Relaxed structures from a DFT study of interstitial H at the quadruple Shockley stacking fault (4,4) on (0001) in SiC (P63mc); 4H polytype

They can include metastable forms, forms that only their symmetry keeps from distorting, and reference structures, such as a clean host or a free molecule. Many lattices were held, and may come from another functional. Learned potentials proposed many of the starting structures, and made any amorphous part.

A periodic cell with the fault and a point defect at one site (144 C, 1 H and 144 Si atoms, charge +1), relaxed in r2SCAN:
289
Lattice="9.2277 -5.3276 0 0 10.6552 0 0 0 30.1986" pbc="T T T"
Si 7.69 -2.667 0.002
Si 3.077 -0.004 0.002
Si 6.152 -0.004 0.002
Si 1.539 2.66 0.002
Si 4.614 2.66 0.002
Si 7.69 2.66 0.002
Si 0 5.324 0.002
Si 3.076 5.324 0.002
Si 6.152 5.324 0.002
Si 1.538 7.988 0.002
Si 4.614 7.988 0.002
Si 0.001 10.652 0.002
C 7.69 -2.669 1.898
C 3.076 -0.005 1.898
C 6.152 -0.006 1.898
C 1.539 2.658 1.898
C 4.614 2.659 1.898
C 7.69 2.659 1.898
C 0 5.322 1.898
C 3.076 5.322 1.898
C 6.151 5.323 1.898
C 1.538 7.986 1.898
C 4.614 7.986 1.898
C 0 10.65 1.898
Si 4.615 -0.894 2.516
Si 7.69 -0.894 2.517
Si 0 1.771 2.515
Si 3.077 1.77 2.516
Si 6.152 1.77 2.516
Si 1.538 4.434 2.516
Si 4.613 4.434 2.516
Si 7.689 4.434 2.515
Si 0 7.098 2.516
Si 3.076 7.097 2.516
Si 6.152 7.098 2.516
Si 1.539 9.762 2.515
C 4.615 -0.895 4.408
C 7.69 -0.895 4.409
C 0 1.769 4.408
C 3.077 1.769 4.408
C 6.152 1.768 4.408
C 1.538 4.433 4.409
C 4.613 4.433 4.407
C 7.689 4.433 4.408
C 0 7.096 4.408
C 3.076 7.096 4.408
C 6.151 7.097 4.408
C 1.539 9.76 4.408
Si 6.152 -1.783 5.034
Si 1.539 0.882 5.029
Si 4.614 0.88 5.033
Si 7.689 0.88 5.033
Si 0 3.546 5.031
Si 3.076 3.545 5.034
Si 6.149 3.543 5.029
Si 1.538 6.208 5.033
Si 4.614 6.208 5.033
Si 7.688 6.209 5.029
Si 0 8.871 5.028
Si 3.078 8.871 5.029
C 6.152 -1.785 6.934
C 1.54 0.879 6.93
C 4.614 0.878 6.932
C 7.689 0.878 6.933
C 0 3.544 6.932
C 3.076 3.543 6.933
C 6.146 3.539 6.928
C 1.538 6.206 6.933
C 4.614 6.205 6.932
C 7.688 6.206 6.93
C 0 8.869 6.929
C 3.081 8.867 6.928
Si 0 1.77 7.533
Si 3.079 1.768 7.55
Si 7.68 4.425 7.525
Si 0 7.091 7.549
Si 1.547 9.753 7.526
Si 4.615 -0.897 7.552
Si 7.689 -0.898 7.552
Si 6.151 1.763 7.55
Si 1.539 4.43 7.552
Si 4.612 4.431 7.552
Si 3.077 7.091 7.55
Si 6.149 7.095 7.55
C 4.612 -0.897 9.447
C 7.691 -0.901 9.447
C 0 1.754 9.441
C 3.079 1.767 9.444
C 6.15 1.763 9.444
C 1.537 4.427 9.447
C 4.616 4.431 9.447
C 7.671 4.415 9.432
C 0 7.091 9.443
C 3.078 7.091 9.443
C 6.149 7.094 9.445
C 1.555 9.743 9.432
Si 9.226 5.261 9.902
Si 7.677 -2.672 10.069
Si 3.084 -0.002 10.074
Si 6.152 -0.01 10.072
Si 7.686 2.638 10.064
Si 1.552 2.656 10.069
Si 4.617 2.656 10.073
Si 0 5.315 10.072
Si 3.077 5.317 10.072
Si 6.143 5.326 10.074
Si 1.542 7.966 10.064
Si 4.611 7.984 10.073
H 0.033 0.943 11.334
C 4.615 -2.665 11.962
C 7.689 -2.671 11.967
C 3.084 -0.004 11.966
C 6.156 0.002 11.961
C 0 0.055 12.004
C 1.542 2.655 11.968
C 4.616 2.663 11.962
C 7.693 2.673 11.953
C 0.001 5.324 11.961
C 3.074 5.329 11.96
C 6.145 5.324 11.966
C 1.54 7.999 11.952
Si 3.083 -1.779 12.597
Si 6.148 -1.771 12.596
Si 4.626 0.89 12.597
Si 7.694 0.886 12.592
Si 6.148 3.549 12.597
Si 0.001 3.553 12.601
Si 3.082 3.557 12.596
Si 1.537 6.213 12.592
Si 4.604 6.218 12.597
Si 0.004 8.853 12.577
Si 1.613 0.908 12.659
Si 7.62 6.236 12.653
C 7.682 -4.433 14.504
C 3.078 -1.774 14.477
C 6.152 -1.772 14.478
C 1.549 0.895 14.507
C 4.617 0.892 14.479
C 7.692 0.893 14.473
C 0.001 3.554 14.48
C 3.078 3.556 14.478
C 6.153 3.554 14.477
C 1.539 6.221 14.473
C 4.614 6.219 14.479
C 0.002 8.902 14.454
Si 6.142 -3.541 15.13
Si 1.546 -0.887 15.121
Si 4.616 -0.883 15.118
Si 7.691 -0.883 15.116
Si 0.001 1.786 15.128
Si 3.09 1.787 15.132
Si 6.155 1.778 15.116
Si 1.54 4.444 15.116
Si 4.615 4.444 15.117
Si 7.685 4.441 15.12
Si 0.002 7.109 15.106
Si 3.076 7.106 15.117
C 6.15 -3.547 17.01
C 1.539 -0.887 17.003
C 4.614 -0.885 17.003
C 7.691 -0.884 17.002
C 0.001 1.779 17.007
C 3.08 1.78 17.011
C 6.154 1.778 17.002
C 1.539 4.443 17.002
C 4.616 4.443 17.003
C 7.692 4.441 17.003
C 0.001 7.111 16.994
C 3.077 7.106 17.002
Si 7.69 -4.437 17.636
Si 3.078 -1.775 17.634
Si 6.153 -1.771 17.637
Si 1.54 0.89 17.636
Si 4.617 0.89 17.637
Si 7.692 0.892 17.631
Si 0.001 3.556 17.635
Si 3.078 3.557 17.637
Si 6.153 3.553 17.634
Si 1.539 6.219 17.631
Si 4.614 6.218 17.636
Si 0.001 8.882 17.635
C 7.69 -4.439 19.515
C 3.077 -1.775 19.514
C 6.153 -1.774 19.516
C 1.539 0.889 19.515
C 4.616 0.889 19.516
C 7.692 0.89 19.512
C 0.001 3.553 19.515
C 3.077 3.554 19.516
C 6.153 3.553 19.514
C 1.538 6.218 19.512
C 4.614 6.217 19.516
C 0.001 8.881 19.514
Si 4.615 -2.662 20.146
Si 7.691 -2.662 20.146
Si 0.001 0.001 20.146
Si 3.077 0.001 20.146
Si 6.154 0.002 20.146
Si 1.539 2.665 20.146
Si 4.615 2.665 20.146
Si 7.691 2.665 20.145
Si 0.001 5.329 20.145
Si 3.076 5.329 20.146
Si 6.152 5.329 20.146
Si 1.539 7.992 20.145
C 4.614 -2.664 22.028
C 7.69 -2.664 22.028
C 0.001 0 22.028
C 3.077 0 22.028
C 6.153 0 22.028
C 1.539 2.664 22.028
C 4.615 2.664 22.028
C 7.69 2.664 22.027
C 0.001 5.328 22.027
C 3.076 5.328 22.028
C 6.152 5.328 22.028
C 1.538 7.992 22.027
Si 6.152 -3.552 22.656
Si 1.539 -0.888 22.656
Si 4.615 -0.888 22.656
Si 7.691 -0.888 22.656
Si 0.001 1.776 22.656
Si 3.077 1.776 22.656
Si 6.153 1.776 22.656
Si 1.538 4.44 22.656
Si 4.614 4.44 22.656
Si 7.69 4.44 22.656
Si 0.001 7.104 22.656
Si 3.076 7.103 22.656
C 6.152 -3.552 24.54
C 1.539 -0.888 24.54
C 4.614 -0.888 24.54
C 7.69 -0.888 24.54
C 0.001 1.775 24.54
C 3.077 1.775 24.54
C 6.152 1.776 24.54
C 1.538 4.439 24.54
C 4.614 4.439 24.54
C 7.69 4.439 24.54
C 0.001 7.103 24.54
C 3.076 7.103 24.54
Si 7.69 -4.44 25.171
Si 3.077 -1.776 25.171
Si 6.152 -1.776 25.171
Si 1.538 0.887 25.171
Si 4.615 0.887 25.171
Si 7.69 0.887 25.171
Si 0.001 3.551 25.171
Si 3.076 3.551 25.171
Si 6.152 3.551 25.171
Si 1.539 6.215 25.171
Si 4.614 6.215 25.171
Si 0.001 8.879 25.171
C 6.152 -1.777 27.063
C 1.539 0.886 27.063
C 4.615 0.886 27.063
C 7.691 0.886 27.063
C 0.001 3.55 27.063
C 3.077 3.55 27.063
C 6.152 3.55 27.063
C 1.539 6.214 27.063
C 4.614 6.214 27.063
C 7.691 6.214 27.063
C 0.001 8.878 27.063
C 3.077 8.878 27.063
Si 4.614 -0.89 27.686
Si 7.69 -0.89 27.685
Si 0.001 1.774 27.685
Si 3.077 1.774 27.685
Si 6.153 1.774 27.685
Si 1.539 4.438 27.685
Si 4.614 4.438 27.685
Si 7.69 4.438 27.685
Si 0.001 7.102 27.685
Si 3.077 7.102 27.685
Si 6.152 7.102 27.685
Si 1.539 9.766 27.685
C 4.615 -0.891 29.573
C 7.69 -0.891 29.573
C 0.001 1.773 29.573
C 3.077 1.773 29.573
C 6.152 1.773 29.573
C 1.538 4.436 29.573
C 4.614 4.436 29.573
C 7.69 4.437 29.573
C 0 7.1 29.573
C 3.076 7.1 29.573
C 6.152 7.1 29.573
C 1.539 9.764 29.573

A periodic cell with the fault and a point defect at one site (144 C, 1 H and 144 Si atoms, charge +1), relaxed in r2SCAN:
289
Lattice="9.2277 -5.3276 0 0 10.6552 0 0 0 30.1986" pbc="T T T"
Si 7.69 -2.666 0.005
Si 3.076 -0.002 0.005
Si 6.152 -0.002 0.005
Si 1.539 2.662 0.005
Si 4.614 2.662 0.005
Si 7.69 2.662 0.005
Si 0.001 5.326 0.005
Si 3.076 5.326 0.005
Si 6.152 5.326 0.005
Si 1.538 7.989 0.006
Si 4.614 7.989 0.005
Si 0.001 10.653 0.005
C 7.69 -2.667 1.899
C 3.077 -0.004 1.899
C 6.152 -0.004 1.899
C 1.539 2.66 1.899
C 4.615 2.66 1.899
C 7.69 2.66 1.899
C 0.001 5.324 1.899
C 3.077 5.324 1.899
C 6.152 5.324 1.899
C 1.539 7.988 1.899
C 4.615 7.988 1.899
C 0.001 10.652 1.899
Si 4.615 -0.892 2.519
Si 7.691 -0.892 2.519
Si 0.001 1.772 2.519
Si 3.077 1.772 2.519
Si 6.153 1.772 2.519
Si 1.539 4.436 2.52
Si 4.614 4.436 2.519
Si 7.69 4.436 2.519
Si 0.001 7.099 2.519
Si 3.077 7.099 2.519
Si 6.152 7.099 2.519
Si 1.539 9.763 2.519
C 4.615 -0.893 4.409
C 7.691 -0.893 4.409
C 0.001 1.771 4.409
C 3.077 1.77 4.409
C 6.153 1.77 4.409
C 1.539 4.434 4.409
C 4.615 4.434 4.409
C 7.69 4.434 4.409
C 0.001 7.098 4.409
C 3.077 7.098 4.409
C 6.152 7.098 4.409
C 1.539 9.762 4.409
Si 6.153 -1.782 5.035
Si 1.539 0.882 5.034
Si 4.615 0.882 5.034
Si 7.69 0.882 5.036
Si 0.001 3.546 5.035
Si 3.077 3.546 5.035
Si 6.152 3.546 5.034
Si 1.539 6.21 5.035
Si 4.615 6.21 5.036
Si 7.69 6.21 5.034
Si 0.001 8.873 5.034
Si 3.077 8.873 5.035
C 6.154 -1.784 6.932
C 1.539 0.88 6.932
C 4.615 0.88 6.932
C 7.69 0.88 6.933
C 0.001 3.545 6.933
C 3.077 3.545 6.933
C 6.151 3.543 6.932
C 1.539 6.208 6.933
C 4.615 6.208 6.933
C 7.69 6.207 6.932
C 0 8.871 6.932
C 3.077 8.871 6.932
Si 4.617 -0.897 7.547
Si 0 1.769 7.546
Si 3.078 1.768 7.546
Si 1.539 4.433 7.549
Si 7.688 4.43 7.546
Si 1.539 9.758 7.545
Si 7.69 -0.896 7.551
Si 6.153 1.768 7.55
Si 4.615 4.432 7.551
Si 0 7.095 7.551
Si 3.077 7.095 7.551
Si 6.153 7.095 7.55
C 9.227 -3.561 9.442
C 4.619 -0.9 9.441
C 7.69 -0.897 9.446
C 3.078 1.766 9.442
C 6.152 1.766 9.444
C 1.538 4.432 9.445
C 4.614 4.431 9.446
C 7.685 4.427 9.44
C 0 7.094 9.445
C 3.077 7.094 9.445
C 6.153 7.094 9.444
C 1.538 9.757 9.441
Si 3.084 -0.014 10.043
Si 1.539 2.658 10.049
Si 9.219 5.313 10.04
Si 7.687 -2.672 10.064
Si 6.153 -0.008 10.067
Si 4.617 2.655 10.064
Si 7.689 2.652 10.065
Si -0.001 5.318 10.067
Si 3.077 5.318 10.067
Si 6.151 5.319 10.066
Si 1.538 7.978 10.063
Si 4.616 7.979 10.064
C 3.09 -0.023 11.949
C 9.207 5.302 11.946
C 7.687 -2.673 11.959
C 6.15 -0.009 11.962
C 1.538 2.641 11.958
C 4.618 2.655 11.959
C 7.688 2.652 11.958
C 0.001 5.315 11.962
C 3.075 5.315 11.962
C 6.153 5.318 11.961
C 1.539 7.978 11.958
C 4.617 7.979 11.958
Si 1.531 0.822 12.427
Si 6.15 -1.783 12.587
Si 9.216 -1.784 12.584
Si 4.621 0.886 12.587
Si 7.69 0.878 12.585
Si 3.09 3.544 12.583
Si 6.156 3.544 12.587
Si 9.224 3.527 12.578
Si 1.538 6.202 12.587
Si 4.614 6.206 12.585
Si 7.68 6.214 12.587
Si 3.081 8.855 12.578
H 1.632 1.847 13.865
C 3.08 -1.769 14.466
C 6.154 -1.777 14.475
C 1.535 0.942 14.507
C 4.623 0.884 14.479
C 7.696 0.89 14.474
C 0 3.545 14.48
C 3.08 3.542 14.483
C 6.154 3.551 14.475
C 1.54 6.212 14.475
C 4.611 6.217 14.474
C 7.682 6.213 14.478
C 0.005 8.891 14.466
Si 4.624 -0.891 15.115
Si 7.689 -0.882 15.114
Si 6.165 1.778 15.115
Si 1.539 4.441 15.122
Si 4.62 4.445 15.114
Si 7.686 4.439 15.114
Si 0.006 7.103 15.111
Si 3.074 7.101 15.111
Si 6.143 7.105 15.114
Si 1.546 9.74 15.095
Si 9.16 -3.532 15.166
Si 3.156 1.795 15.182
C 6.152 -3.549 17.003
C 9.22 -3.546 17.025
C 1.541 -0.868 16.977
C 4.618 -0.884 17.002
C 7.692 -0.883 17.002
C 3.088 1.782 17.033
C 6.155 1.779 17.003
C 1.54 4.441 17.007
C 4.615 4.445 17.002
C 7.69 4.444 17.001
C 0.004 7.11 16.999
C 3.076 7.109 16.999
Si 3.081 -1.77 17.628
Si 6.156 -1.773 17.635
Si 9.227 -1.764 17.645
Si 1.538 0.895 17.642
Si 4.629 0.885 17.649
Si 7.694 0.893 17.635
Si 3.081 3.566 17.647
Si 6.153 3.555 17.635
Si 1.54 6.221 17.635
Si 4.614 6.221 17.635
Si 7.681 6.214 17.646
Si -0.001 8.886 17.626
C 7.689 -4.438 19.52
C 3.075 -1.77 19.508
C 6.154 -1.773 19.515
C 1.54 0.891 19.516
C 4.619 0.889 19.522
C 7.693 0.891 19.514
C 0.001 3.556 19.52
C 3.079 3.557 19.521
C 6.154 3.555 19.515
C 1.54 6.219 19.514
C 4.614 6.219 19.514
C 0.005 8.885 19.507
Si 4.615 -2.66 20.145
Si 0.001 0.002 20.149
Si 3.079 0.002 20.149
Si 7.693 2.668 20.145
Si 0.002 5.332 20.15
Si 1.54 7.995 20.145
Si 7.69 -2.661 20.151
Si 6.158 0.002 20.151
Si 1.54 2.668 20.151
Si 4.618 2.667 20.151
Si 3.077 5.333 20.151
Si 6.151 5.33 20.15
C 4.614 -2.661 22.026
C 7.691 -2.662 22.03
C 0.002 0.002 22.028
C 3.078 0.002 22.029
C 6.155 0.002 22.03
C 1.54 2.665 22.03
C 4.616 2.666 22.03
C 7.693 2.667 22.026
C 0.002 5.33 22.03
C 3.077 5.33 22.03
C 6.152 5.329 22.03
C 1.54 7.994 22.026
Si 6.152 -3.55 22.659
Si 1.54 -0.886 22.659
Si 4.616 -0.886 22.659
Si 7.692 -0.886 22.661
Si 0.001 1.778 22.66
Si 3.078 1.778 22.66
Si 6.155 1.778 22.659
Si 1.54 4.442 22.66
Si 4.615 4.442 22.661
Si 7.691 4.442 22.659
Si 0.002 7.106 22.658
Si 3.077 7.106 22.659
C 6.152 -3.55 24.54
C 1.539 -0.887 24.54
C 4.615 -0.887 24.54
C 7.691 -0.887 24.542
C 0.001 1.776 24.541
C 3.077 1.777 24.541
C 6.154 1.777 24.541
C 1.539 4.44 24.541
C 4.615 4.441 24.542
C 7.691 4.441 24.54
C 0.001 7.105 24.54
C 3.077 7.105 24.54
Si 7.69 -4.439 25.174
Si 3.077 -1.775 25.174
Si 6.153 -1.775 25.174
Si 1.539 0.888 25.174
Si 4.616 0.889 25.174
Si 7.691 0.889 25.174
Si 0.001 3.552 25.175
Si 3.077 3.552 25.175
Si 6.153 3.553 25.174
Si 1.539 6.216 25.174
Si 4.615 6.217 25.174
Si 0.001 8.88 25.174
C 7.69 -4.44 27.064
C 3.077 -1.776 27.064
C 6.153 -1.776 27.064
C 1.539 0.887 27.064
C 4.615 0.888 27.064
C 7.691 0.888 27.064
C 0.001 3.551 27.064
C 3.077 3.551 27.064
C 6.153 3.551 27.064
C 1.539 6.215 27.063
C 4.615 6.215 27.064
C 0.001 8.879 27.064
Si 6.152 -3.552 27.689
Si 1.539 -0.889 27.689
Si 4.615 -0.888 27.689
Si 7.69 -0.888 27.689
Si 0.001 1.775 27.689
Si 3.077 1.775 27.689
Si 6.153 1.775 27.689
Si 1.539 4.439 27.689
Si 4.615 4.439 27.689
Si 7.691 4.439 27.689
Si 0.001 7.103 27.689
Si 3.077 7.103 27.689
C 4.614 -0.89 29.574
C 7.69 -0.89 29.574
C 0 1.774 29.574
C 3.077 1.774 29.574
C 6.152 1.774 29.574
C 1.539 4.438 29.574
C 4.615 4.438 29.574
C 7.69 4.438 29.574
C 0.001 7.102 29.574
C 3.076 7.102 29.574
C 6.152 7.102 29.574
C 1.539 9.765 29.574

A periodic cell with the fault and a point defect at one site (144 C, 1 H and 144 Si atoms, charge +1), relaxed in r2SCAN:
289
Lattice="9.2277 -5.3276 0 0 10.6552 0 0 0 30.1986" pbc="T T T"
Si 4.615 -2.664 0.011
Si 7.691 -2.664 0.011
Si 0.001 0 0.011
Si 3.077 0 0.011
Si 6.153 0 0.011
Si 1.539 2.664 0.011
Si 4.615 2.664 0.011
Si 7.69 2.664 0.011
Si 0.001 5.328 0.011
Si 3.077 5.327 0.011
Si 6.153 5.327 0.011
Si 1.539 7.991 0.011
C 4.614 -2.664 1.901
C 7.69 -2.664 1.901
C 0 0 1.901
C 3.076 0 1.901
C 6.152 0 1.9
C 1.538 2.663 1.901
C 4.614 2.663 1.9
C 7.69 2.663 1.901
C 0 5.327 1.901
C 3.076 5.327 1.9
C 6.152 5.327 1.901
C 1.538 7.991 1.901
Si 6.152 -3.552 2.525
Si 1.538 -0.888 2.525
Si 4.614 -0.888 2.525
Si 7.69 -0.888 2.525
Si 0 1.775 2.525
Si 3.076 1.775 2.525
Si 6.152 1.775 2.525
Si 1.538 4.439 2.525
Si 4.614 4.439 2.525
Si 7.69 4.439 2.525
Si 0 7.103 2.525
Si 3.076 7.103 2.525
C 6.151 -3.552 4.411
C 1.537 -0.889 4.411
C 4.613 -0.889 4.411
C 7.689 -0.889 4.411
C -0.001 1.775 4.411
C 3.075 1.775 4.411
C 6.151 1.775 4.411
C 1.537 4.439 4.411
C 4.613 4.439 4.411
C 7.689 4.439 4.411
C -0.001 7.103 4.411
C 3.075 7.103 4.411
Si 6.151 -1.777 5.04
Si 1.537 0.887 5.04
Si 4.613 0.887 5.04
Si 7.689 0.887 5.04
Si -0.001 3.551 5.04
Si 3.075 3.551 5.04
Si 6.151 3.551 5.04
Si 1.537 6.215 5.04
Si 4.613 6.215 5.04
Si 7.689 6.215 5.04
Si -0.001 8.879 5.04
Si 3.075 8.879 5.04
C 6.15 -1.777 6.934
C 9.226 -1.777 6.934
C 1.536 0.887 6.934
C 4.612 0.887 6.934
C 7.688 0.887 6.934
C 3.074 3.55 6.934
C 6.15 3.55 6.934
C 9.226 3.55 6.934
C 1.536 6.214 6.934
C 4.612 6.214 6.934
C 7.688 6.214 6.934
C 3.074 8.878 6.934
Si 9.226 -3.553 7.554
Si 4.612 -0.889 7.555
Si 7.688 -0.889 7.554
Si 3.074 1.774 7.554
Si 6.15 1.774 7.554
Si 9.226 1.774 7.554
Si 1.536 4.438 7.555
Si 4.612 4.438 7.554
Si 7.688 4.438 7.554
Si 3.074 7.102 7.554
Si 6.15 7.102 7.554
Si 1.536 9.766 7.554
C 9.225 -3.554 9.445
C 4.611 -0.89 9.445
C 7.687 -0.89 9.445
C 3.073 1.774 9.445
C 6.149 1.774 9.445
C 9.225 1.774 9.445
C 1.535 4.438 9.445
C 4.611 4.437 9.445
C 7.687 4.437 9.445
C 3.073 7.101 9.445
C 6.149 7.101 9.445
C 1.535 9.765 9.445
Si 7.686 -2.666 10.065
Si 3.073 -0.002 10.065
Si 6.149 -0.002 10.066
Si 9.225 -0.002 10.066
Si 1.535 2.662 10.065
Si 4.611 2.662 10.065
Si 7.686 2.661 10.065
Si 3.073 5.326 10.066
Si 6.148 5.325 10.065
Si 9.224 5.325 10.065
Si 1.535 7.989 10.065
Si 4.611 7.989 10.065
C 7.686 -2.667 11.958
C 3.072 -0.003 11.96
C 6.148 -0.003 11.959
C 9.224 -0.002 11.959
C 1.534 2.661 11.96
C 4.609 2.661 11.959
C 7.684 2.66 11.958
C 3.072 5.325 11.959
C 6.146 5.324 11.958
C 9.223 5.324 11.959
C 1.534 7.988 11.958
C 4.611 7.988 11.958
Si 6.148 -1.779 12.578
Si 9.222 -1.777 12.575
Si 1.533 0.884 12.573
Si 4.611 0.884 12.576
Si 7.685 0.884 12.579
Si 3.072 3.55 12.576
Si 6.147 3.548 12.578
Si 9.221 3.546 12.574
Si 1.534 6.213 12.578
Si 4.609 6.212 12.579
Si 7.683 6.212 12.574
Si 3.073 8.874 12.574
C 6.146 -1.78 14.473
C 9.221 -1.776 14.469
C 1.53 0.882 14.476
C 4.61 0.883 14.471
C 7.683 0.883 14.473
C 3.07 3.55 14.471
C 6.145 3.547 14.472
C 9.218 3.544 14.468
C 1.532 6.212 14.473
C 4.607 6.211 14.473
C 7.679 6.21 14.468
C 3.073 8.872 14.469
Si 9.207 -3.549 15.072
Si 4.609 -0.894 15.097
Si 7.682 -0.891 15.099
Si 3.077 1.776 15.078
Si 6.147 1.772 15.099
Si 9.22 1.768 15.097
Si 1.531 4.438 15.097
Si 4.609 4.436 15.099
Si 7.681 4.434 15.095
Si 3.07 7.097 15.099
Si 6.142 7.1 15.097
Si 1.531 9.747 15.072
C 9.197 -3.548 16.983
C 4.608 -0.895 16.996
C 7.684 -0.894 16.999
C 3.061 1.766 16.991
C 6.142 1.77 16.998
C 9.219 1.767 16.995
C 1.53 4.437 16.996
C 4.605 4.432 16.998
C 7.681 4.433 16.994
C 3.069 7.1 16.999
C 6.141 7.099 16.995
C 1.527 9.735 16.982
Si 1.483 0.853 17.421
Si 6.148 -1.783 17.623
Si 9.223 -1.769 17.625
Si 4.616 0.872 17.62
Si 7.682 0.882 17.622
Si 6.142 3.545 17.622
Si 9.208 3.534 17.615
Si 3.064 3.56 17.62
Si 1.531 6.215 17.623
Si 4.606 6.211 17.622
Si 7.666 6.206 17.615
Si 3.081 8.87 17.625
H 2.315 1.365 18.851
C 7.696 -4.436 19.501
C 6.151 -1.778 19.511
C 9.222 -1.773 19.516
C 4.609 0.882 19.516
C 7.69 0.891 19.51
C 3.068 3.549 19.516
C 6.15 3.55 19.509
C 1.537 6.215 19.511
C 4.616 6.213 19.51
C 0.007 8.884 19.501
C 3.077 8.872 19.516
C 1.586 0.914 19.564
Si 7.685 -2.661 20.147
Si 6.159 -0.002 20.146
Si 9.225 0.01 20.147
Si 7.687 2.665 20.142
Si 3.077 5.334 20.146
Si 6.151 5.324 20.142
Si 9.205 5.316 20.124
Si 1.539 7.986 20.147
Si 4.621 7.983 20.147
Si 3.128 -0.048 20.204
Si 1.522 2.734 20.208
Si 4.616 2.664 20.151
C 4.618 -2.664 22.029
C 7.691 -2.663 22.027
C 0.02 0.011 22.003
C 6.156 0.001 22.028
C 4.616 2.665 22.03
C 7.694 2.667 22.023
C 0.002 5.33 22.03
C 3.079 5.33 22.029
C 6.157 5.329 22.023
C 1.54 7.992 22.027
C 3.088 -0.005 22.056
C 1.54 2.676 22.058
Si 6.155 -3.552 22.662
Si 9.226 -3.546 22.666
Si 4.629 -0.894 22.676
Si 7.693 -0.887 22.663
Si 3.085 1.78 22.674
Si 6.157 1.777 22.661
Si 4.618 4.442 22.661
Si 7.696 4.443 22.651
Si 1.541 4.456 22.677
Si 0.001 7.106 22.662
Si 3.079 7.105 22.662
Si 1.543 9.763 22.665
C 6.155 -3.552 24.541
C 1.539 -0.887 24.541
C 4.62 -0.889 24.549
C 7.693 -0.888 24.542
C 0.002 1.775 24.542
C 3.079 1.777 24.547
C 6.155 1.777 24.54
C 1.541 4.445 24.55
C 4.617 4.441 24.54
C 7.697 4.443 24.533
C 0.002 7.105 24.541
C 3.078 7.105 24.542
Si 7.692 -4.439 25.179
Si 3.079 -1.776 25.18
Si 6.157 -1.777 25.183
Si 1.54 0.888 25.18
Si 4.619 0.889 25.182
Si 7.693 0.889 25.179
Si 0.002 3.553 25.18
Si 3.08 3.554 25.182
Si 6.156 3.554 25.174
Si 1.54 6.22 25.183
Si 4.616 6.217 25.179
Si 0.002 8.88 25.178
C 7.691 -4.44 27.065
C 3.077 -1.775 27.066
C 6.155 -1.776 27.068
C 1.54 0.888 27.066
C 4.616 0.888 27.067
C 7.692 0.888 27.065
C 0.002 3.552 27.066
C 3.078 3.553 27.067
C 6.155 3.553 27.062
C 1.539 6.217 27.068
C 4.615 6.216 27.065
C 0.001 8.88 27.065
Si 6.154 -3.552 27.695
Si 1.539 -0.888 27.694
Si 4.616 -0.888 27.695
Si 7.692 -0.888 27.695
Si 0.002 1.776 27.695
Si 3.078 1.776 27.695
Si 6.154 1.777 27.694
Si 1.54 4.44 27.695
Si 4.617 4.44 27.694
Si 7.691 4.44 27.694
Si 0.001 7.104 27.695
Si 3.078 7.104 27.695
C 6.153 -3.552 29.576
C 1.539 -0.888 29.576
C 4.615 -0.888 29.576
C 7.691 -0.888 29.576
C 0.001 1.776 29.576
C 3.077 1.776 29.576
C 6.153 1.776 29.575
C 1.539 4.44 29.576
C 4.615 4.439 29.575
C 7.691 4.44 29.576
C 0.001 7.104 29.576
C 3.077 7.104 29.576
